Relaxed structures: C2/c BiVO4(010) on Cmcm Gd3NbO7(010)

2 cells of BiVO4(010) on 1 of Gd3NbO7(010), with [100] along [100]; the film is strained by +3.9% and +2.7% in the plane and −2.6% along its normal. The learned potential PET-MAD placed the film on the substrate, for up to three pairs of terminations. DFT then relaxed up to 6 Å on each side of the interface, with the rest of the substrate held and the rest of the film rigid, and the same atoms of each slab alone.

The interface (16 Bi, 24 Gd, 8 Nb, 120 O and 16 V atoms), relaxed in r2SCAN+rVV10:
184
Lattice="7.4295 0 0 0 7.5122 0 0 0 60.48" pbc="T T F"
O 7.335 5.635 7.736
Gd 1.547 5.61 8.996
Gd 5.756 5.65 9.064
O 3.644 5.625 9.765
O 1.539 0.115 9.995
O 1.534 3.604 10.014
O 5.791 0.143 10.094
O 5.805 3.636 10.051
O 7.403 5.635 10.643
Nb 7.361 0.064 11.19
Nb 7.415 3.691 11.178
Gd 3.731 3.886 11.312
Gd 3.456 7.41 11.268
O 7.427 1.883 11.954
O 3.72 1.876 12.364
O 1.428 4.003 12.584
O 5.974 3.968 12.606
O 3.734 5.658 12.621
O 1.549 7.329 12.553
O 6.204 7.237 12.7
Gd 1.722 1.889 13.659
Gd 5.713 1.872 13.658
Gd 5.481 5.612 14.041
Gd 1.943 5.657 14.013
O 0 1.878 15.033
O 0 5.634 15.1
O 2.255 0.239 15.162
O 5.174 0.239 15.162
O 2.255 3.517 15.162
O 5.174 3.517 15.162
O 3.715 5.634 15.768
Gd 0 0 16.466
Nb 3.715 0 16.466
Gd 0 3.756 16.466
Nb 3.715 3.756 16.466
O 3.715 1.878 17.164
O 0 1.878 17.832
O 2.255 3.995 17.77
O 5.174 3.995 17.77
O 2.255 7.274 17.77
O 5.174 7.274 17.77
O 0 5.634 17.899
Gd 1.99 1.878 18.91
Gd 5.439 1.878 18.91
Gd 1.725 5.634 19.293
Gd 5.705 5.634 19.293
O 3.715 1.878 20.304
O 1.46 0.239 20.433
O 5.97 0.239 20.433
O 1.46 3.517 20.433
O 5.97 3.517 20.433
O 3.715 5.634 20.372
O 0 5.634 21.04
Nb 0 0 21.737
Gd 3.715 0 21.737
Nb 0 3.756 21.737
Gd 3.715 3.756 21.737
O 0 1.878 22.435
O 1.46 3.995 23.042
O 5.97 3.995 23.042
O 1.46 7.274 23.042
O 5.97 7.274 23.042
O 3.715 1.878 23.103
O 3.715 5.634 23.171
Gd 1.751 1.877 24.148
Gd 5.666 1.877 24.189
Gd 2.002 5.633 24.592
Gd 5.428 5.646 24.58
O 2.478 0.261 25.533
O 2.497 3.484 25.54
O 0.034 1.886 25.648
O 5.218 0.23 25.686
O 5.228 3.545 25.698
O 0.007 5.633 25.85
O 3.712 5.639 26.366
Gd 7.222 0.101 26.979
Gd 7.203 3.658 26.978
Nb 3.672 3.796 27.057
Nb 3.641 7.487 27.07
O 3.676 1.887 27.741
O 2.044 3.895 28.114
O 2.024 7.417 28.108
O 5.246 7.361 28.222
O 5.251 3.865 28.263
O 7.319 1.877 28.497
Gd 1.93 1.942 29.242
Gd 5.317 1.828 29.398
O 3.51 1.132 30.543
O 6.148 0.372 31.208
O 2.21 3.522 31.169
O 5.076 3.233 31.338
O 1.278 7.15 31.365
Bi 3.455 7.357 32.121
V 3.561 3.331 32.17
V 7.308 7.374 32.271
Bi 7.201 3.604 32.416
O 6.768 5.765 32.977
O 3.735 4.701 33.15
O 0.215 1.339 33.198
O 3.184 1.837 33.154
O 5.123 0.166 34.088
O 5.856 3.167 34.08
O 1.208 3.909 34.089
O 1.961 6.85 34.081
Bi 1.716 1.621 34.938
Bi 5.339 5.434 34.918
V 5.449 1.638 34.956
V 1.615 5.4 34.968
O 0.198 5.81 35.848
O 6.792 1.257 35.919
O 4.068 2.044 35.86
O 2.994 5.026 35.891
O 2.172 0.16 36.91
O 1.161 3.144 36.91
O 5.887 3.916 36.91
O 4.876 6.9 36.91
Bi 3.511 3.527 37.875
V 7.235 3.529 37.853
V 3.52 7.285 37.853
Bi 7.226 7.283 37.875
O 3.919 1.265 38.738
O 6.833 2.042 38.739
O 0.204 5.021 38.738
O 3.118 5.798 38.739
O 1.257 0.159 39.677
O 2.058 3.138 39.669
O 4.971 3.916 39.677
O 5.772 6.894 39.669
Bi 5.368 1.663 40.535
Bi 1.654 5.419 40.535
V 1.657 1.653 40.559
V 5.372 5.409 40.559
O 3.013 1.268 41.499
O 0.306 2.044 41.502
O 6.727 5.024 41.499
O 4.021 5.8 41.502
O 5.887 0.16 42.544
O 4.876 3.144 42.543
O 2.172 3.916 42.544
O 1.161 6.9 42.543
V 3.52 3.529 43.487
Bi 7.226 3.527 43.508
Bi 3.511 7.283 43.508
V 7.235 7.285 43.487
O 0.204 1.265 44.372
O 3.118 2.042 44.372
O 3.919 5.021 44.372
O 6.833 5.798 44.372
O 4.971 0.159 45.31
O 5.772 3.138 45.302
O 1.257 3.916 45.31
O 2.058 6.894 45.302
Bi 1.654 1.663 46.168
V 5.372 1.653 46.193
V 1.657 5.409 46.193
Bi 5.368 5.419 46.168
O 6.727 1.268 47.132
O 4.021 2.044 47.135
O 3.013 5.024 47.132
O 0.306 5.8 47.135
O 2.175 0.168 48.231
O 1.15 3.119 48.187
O 5.889 3.924 48.231
O 4.865 6.875 48.187
V 7.243 3.505 49.14
V 3.528 7.262 49.14
Bi 3.51 3.557 49.179
Bi 7.225 7.313 49.179
O 3.908 1.303 50.001
O 6.849 2.021 50.016
O 0.194 5.059 50.001
O 3.134 5.777 50.016
O 1.963 3.207 50.887
O 5.678 6.963 50.887
O 1.236 0.052 50.982
O 4.951 3.808 50.982
Bi 5.228 1.613 51.729
Bi 1.513 5.37 51.729
V 1.687 1.647 51.789
V 5.401 5.403 51.789
O 3.121 1.395 52.651
O 6.835 5.151 52.651
O 0.499 1.968 52.832
O 4.214 5.724 52.832

The strained slab of C2/c BiVO4(010) alone (16 Bi, 64 O and 16 V atoms), relaxed in r2SCAN+rVV10:
96
Lattice="7.4295 0 0 0 7.5122 0 0 0 35.84" pbc="T T F"
O 6.059 0.115 7.126
O 2.343 3.867 7.13
O 4.975 3.299 7.3
O 1.26 7.058 7.298
V 3.544 3.549 8.161
Bi 7.089 3.522 8.219
Bi 3.375 7.276 8.219
V 7.259 7.307 8.158
O 3.095 1.95 8.966
O 6.808 5.708 8.964
O 0.106 1.356 9.062
O 3.82 5.111 9.063
O 4.979 0.162 9.93
O 5.769 3.207 9.943
O 1.264 3.919 9.93
O 2.054 6.962 9.944
Bi 1.648 1.701 10.761
V 5.382 1.653 10.799
V 1.669 5.409 10.8
Bi 5.364 5.457 10.761
O 4.033 2.075 11.713
O 0.319 5.83 11.713
O 6.713 1.263 11.754
O 2.999 5.021 11.756
O 2.166 0.182 12.809
O 1.155 3.167 12.809
O 5.881 3.939 12.809
O 4.87 6.923 12.809
Bi 3.505 3.55 13.773
V 7.229 3.552 13.752
V 3.514 7.308 13.752
Bi 7.22 7.306 13.773
O 3.913 1.288 14.637
O 6.827 2.065 14.637
O 0.198 5.044 14.637
O 3.112 5.821 14.637
O 1.25 0.182 15.576
O 2.051 3.16 15.567
O 4.965 3.938 15.576
O 5.766 6.917 15.567
Bi 5.362 1.686 16.433
Bi 1.647 5.442 16.433
V 1.651 1.676 16.458
V 5.366 5.432 16.458
O 3.006 1.29 17.397
O 0.3 2.066 17.4
O 6.721 5.047 17.397
O 4.014 5.822 17.4
O 5.881 0.182 18.442
O 4.87 3.167 18.442
O 2.166 3.939 18.442
O 1.155 6.923 18.442
Bi 7.22 3.55 19.406
V 3.514 3.552 19.385
Bi 3.505 7.306 19.406
V 7.229 7.308 19.385
O 0.198 1.288 20.27
O 3.112 2.065 20.27
O 3.913 5.044 20.27
O 6.827 5.821 20.27
O 4.965 0.182 21.209
O 5.766 3.16 21.201
O 1.25 3.938 21.209
O 2.051 6.917 21.201
Bi 1.647 1.686 22.067
V 5.366 1.676 22.091
V 1.651 5.432 22.091
Bi 5.362 5.442 22.067
O 6.721 1.29 23.03
O 4.014 2.066 23.033
O 3.006 5.047 23.03
O 0.3 5.822 23.033
O 2.168 0.19 24.129
O 1.144 3.142 24.085
O 5.883 3.946 24.129
O 4.858 6.898 24.085
V 7.236 3.528 25.038
V 3.522 7.284 25.038
Bi 3.504 3.58 25.077
Bi 7.219 7.336 25.077
O 3.902 1.326 25.899
O 6.843 2.044 25.914
O 0.187 5.082 25.899
O 3.128 5.8 25.914
O 1.957 3.23 26.785
O 5.672 6.986 26.785
O 1.23 0.074 26.881
O 4.945 3.83 26.881
Bi 5.222 1.636 27.628
Bi 1.507 5.392 27.628
V 1.681 1.67 27.687
V 5.395 5.426 27.687
O 3.115 1.417 28.549
O 6.829 5.173 28.549
O 0.493 1.99 28.731
O 4.207 5.747 28.731

The interface (16 Bi, 24 Gd, 8 Nb, 120 O and 16 V atoms), relaxed in r2SCAN+rVV10:
184
Lattice="7.4295 0 0 0 7.5122 0 0 0 60.48" pbc="T T F"
O 7.335 5.635 7.634
Gd 1.547 5.61 8.894
Gd 5.756 5.65 8.962
O 3.644 5.625 9.663
O 1.539 0.115 9.893
O 1.534 3.604 9.913
O 5.805 3.636 9.949
O 5.791 0.143 9.992
O 7.403 5.635 10.541
Nb 7.361 0.064 11.088
Nb 7.415 3.691 11.076
Gd 3.731 3.886 11.21
Gd 3.456 7.41 11.166
O 7.427 1.883 11.852
O 3.72 1.876 12.262
O 1.428 4.003 12.482
O 5.974 3.968 12.504
O 3.734 5.658 12.519
O 1.549 7.329 12.451
O 6.204 7.237 12.598
Gd 1.722 1.889 13.556
Gd 5.713 1.872 13.556
Gd 5.481 5.612 13.939
Gd 1.943 5.657 13.911
O 0 1.878 14.931
O 0 5.634 14.998
O 2.255 0.239 15.06
O 5.174 0.239 15.06
O 2.255 3.517 15.06
O 5.174 3.517 15.06
O 3.715 5.634 15.666
Gd 0 0 16.364
Nb 3.715 0 16.364
Gd 0 3.756 16.364
Nb 3.715 3.756 16.364
O 3.715 1.878 17.062
O 0 1.878 17.73
O 2.255 3.995 17.668
O 5.174 3.995 17.668
O 2.255 7.274 17.668
O 5.174 7.274 17.668
O 0 5.634 17.797
Gd 1.99 1.878 18.808
Gd 5.439 1.878 18.808
Gd 1.725 5.634 19.191
Gd 5.705 5.634 19.191
O 3.715 1.878 20.202
O 1.46 0.239 20.331
O 5.97 0.239 20.331
O 1.46 3.517 20.331
O 5.97 3.517 20.331
O 3.715 5.634 20.27
O 0 5.634 20.938
Nb 0 0 21.635
Gd 3.715 0 21.635
Nb 0 3.756 21.635
Gd 3.715 3.756 21.635
O 0 1.878 22.333
O 1.46 3.995 22.94
O 5.97 3.995 22.94
O 1.46 7.274 22.94
O 5.97 7.274 22.94
O 3.715 1.878 23.001
O 3.715 5.634 23.069
Gd 1.761 1.851 24.068
Gd 5.67 1.908 24.063
Gd 2.002 5.588 24.485
Gd 5.426 5.672 24.488
O 4.902 0.316 25.457
O 7.426 1.861 25.517
O 2.482 3.452 25.465
O 2.176 0.177 25.605
O 5.241 3.573 25.569
O 0.001 5.648 25.734
O 3.71 5.631 26.249
Gd 7.239 3.653 26.843
Gd 0.238 0.104 26.878
Nb 3.73 3.783 26.973
Nb 3.703 7.474 26.956
O 3.72 1.872 27.625
O 2.114 3.949 28.019
O 5.328 7.297 28.006
O 5.319 3.825 28.129
O 2.146 7.478 28.217
O 0.005 1.903 28.327
Gd 5.433 1.67 29.152
Gd 1.999 2.091 29.263
O 3.828 2.489 30.495
O 5.507 0.344 31.117
O 1.342 4.002 31.051
O 1.01 1.409 31.375
O 4.453 5.357 31.454
Bi 4.643 3.274 32.212
V 4.973 6.764 32.244
V 1.196 2.93 32.277
Bi 1.274 6.915 32.408
O 3.467 7.399 33.01
O 6.463 6.379 33.142
O 2.733 2.864 33.182
O 7.304 3.399 33.245
O 0.886 0.75 34.084
O 5.464 1.492 34.178
O 4.469 4.748 34.228
O 1.706 5.45 34.187
V 6.862 1.173 35.049
Bi 6.839 4.925 35.021
Bi 3.165 1.219 35.096
V 3.082 5.029 35.147
O 7.246 2.607 35.953
O 2.732 3.541 35.992
O 3.499 6.5 36.01
O 6.493 7.267 35.972
O 1.682 0.822 36.914
O 4.596 1.6 36.922
O 5.396 4.578 36.914
O 0.881 5.356 36.922
Bi 1.278 3.104 37.78
V 4.996 3.093 37.804
V 1.281 6.849 37.804
Bi 4.992 6.86 37.78
O 6.351 2.708 38.744
O 3.645 3.484 38.747
O 2.637 6.464 38.744
O 7.359 7.24 38.747
O 4.5 0.828 39.788
O 1.796 1.6 39.789
O 0.786 4.584 39.788
O 5.511 5.356 39.789
V 3.144 1.214 40.732
V 6.859 4.97 40.732
Bi 6.85 1.211 40.753
Bi 3.135 4.967 40.753
O 3.543 2.705 41.617
O 6.457 3.483 41.617
O 7.258 6.462 41.617
O 2.742 7.239 41.617
O 5.396 0.822 42.547
O 1.682 4.578 42.547
O 0.881 1.6 42.556
O 4.596 5.356 42.556
V 1.281 3.093 43.438
Bi 4.992 3.104 43.413
V 4.996 6.849 43.438
Bi 1.278 6.86 43.413
O 2.637 2.708 44.377
O 7.359 3.484 44.38
O 6.351 6.464 44.377
O 3.645 7.24 44.38
O 0.786 0.828 45.421
O 5.511 1.6 45.422
O 4.5 4.584 45.421
O 1.796 5.356 45.422
Bi 3.135 1.211 46.386
V 6.859 1.214 46.365
V 3.144 4.97 46.365
Bi 6.85 4.967 46.386
O 7.258 2.705 47.25
O 3.543 6.462 47.25
O 2.742 3.483 47.25
O 6.457 7.239 47.25
O 1.681 0.757 48.189
O 4.614 1.684 48.242
O 5.395 4.513 48.189
O 0.899 5.44 48.242
V 5.031 3.104 49.117
V 1.316 6.86 49.117
Bi 1.28 3.082 49.157
Bi 4.994 6.838 49.157
O 6.428 2.716 50.023
O 3.542 3.498 50.02
O 2.713 6.472 50.023
O 7.257 7.254 50.02
O 1.662 1.511 50.932
O 5.377 5.267 50.932
O 4.741 0.759 51.069
O 1.026 4.515 51.069
Bi 6.929 0.997 51.8
Bi 3.214 4.753 51.8
V 3.173 1.253 51.865
V 6.888 5.009 51.865
O 3.427 2.741 52.692
O 7.142 6.497 52.692
O 2.828 0.102 52.935
O 6.543 3.858 52.935

The strained slab of C2/c BiVO4(010) alone (16 Bi, 64 O and 16 V atoms), relaxed in r2SCAN+rVV10:
96
Lattice="7.4295 0 0 0 7.5122 0 0 0 35.84" pbc="T T F"
O 5.303 0.435 7.073
O 1.588 4.191 7.073
O 0.982 1.552 7.32
O 4.697 5.308 7.32
V 1.25 3.039 8.143
V 4.965 6.795 8.143
Bi 4.92 3.3 8.206
Bi 1.205 7.056 8.206
O 7.119 3.54 8.95
O 3.404 7.296 8.95
O 2.775 2.781 9.065
O 6.49 6.537 9.065
O 0.889 0.796 9.984
O 5.435 1.587 9.982
O 4.604 4.552 9.984
O 1.72 5.343 9.982
Bi 3.148 1.21 10.848
Bi 6.862 4.966 10.848
V 6.831 1.196 10.887
V 3.117 4.952 10.887
O 7.254 2.618 11.761
O 2.749 3.547 11.813
O 3.539 6.374 11.761
O 6.464 7.304 11.813
O 1.692 0.812 12.752
O 4.606 1.59 12.76
O 5.407 4.569 12.752
O 0.891 5.346 12.76
Bi 1.288 3.094 13.618
V 5.007 3.084 13.643
V 1.292 6.84 13.643
Bi 5.003 6.85 13.618
O 6.362 2.699 14.582
O 3.655 3.474 14.585
O 2.647 6.455 14.582
O 7.37 7.231 14.585
O 4.511 0.819 15.626
O 1.807 1.591 15.627
O 0.796 4.575 15.626
O 5.522 5.347 15.627
V 3.155 1.204 16.57
Bi 6.861 1.202 16.591
Bi 3.146 4.958 16.591
V 6.869 4.96 16.57
O 3.554 2.696 17.455
O 6.467 3.473 17.455
O 7.268 6.452 17.455
O 2.753 7.229 17.455
O 5.407 0.812 18.385
O 0.891 1.59 18.394
O 1.692 4.569 18.385
O 4.606 5.346 18.394
V 1.292 3.084 19.276
Bi 5.003 3.094 19.251
V 5.007 6.84 19.276
Bi 1.288 6.85 19.251
O 2.647 2.699 20.215
O 7.37 3.474 20.218
O 6.362 6.455 20.215
O 3.655 7.231 20.218
O 0.796 0.819 21.26
O 5.522 1.591 21.26
O 4.511 4.575 21.26
O 1.807 5.347 21.26
Bi 3.146 1.202 22.224
V 6.869 1.204 22.203
V 3.155 4.96 22.203
Bi 6.861 4.958 22.224
O 7.268 2.696 23.088
O 2.753 3.473 23.088
O 3.554 6.452 23.088
O 6.467 7.229 23.088
O 1.691 0.747 24.028
O 5.406 4.503 24.028
O 4.624 1.674 24.08
O 0.909 5.43 24.08
Bi 1.29 3.072 24.995
V 5.041 3.095 24.956
Bi 5.005 6.828 24.995
V 1.327 6.851 24.956
O 6.439 2.707 25.861
O 3.553 3.489 25.858
O 2.724 6.463 25.861
O 7.268 7.245 25.858
O 1.673 1.501 26.771
O 5.387 5.257 26.771
O 4.751 0.75 26.907
O 1.036 4.506 26.907
Bi 6.939 0.987 27.638
Bi 3.224 4.743 27.638
V 3.183 1.243 27.703
V 6.898 4.999 27.703
O 3.438 2.731 28.53
O 7.153 6.487 28.53
O 2.839 0.093 28.773
O 6.554 3.849 28.773
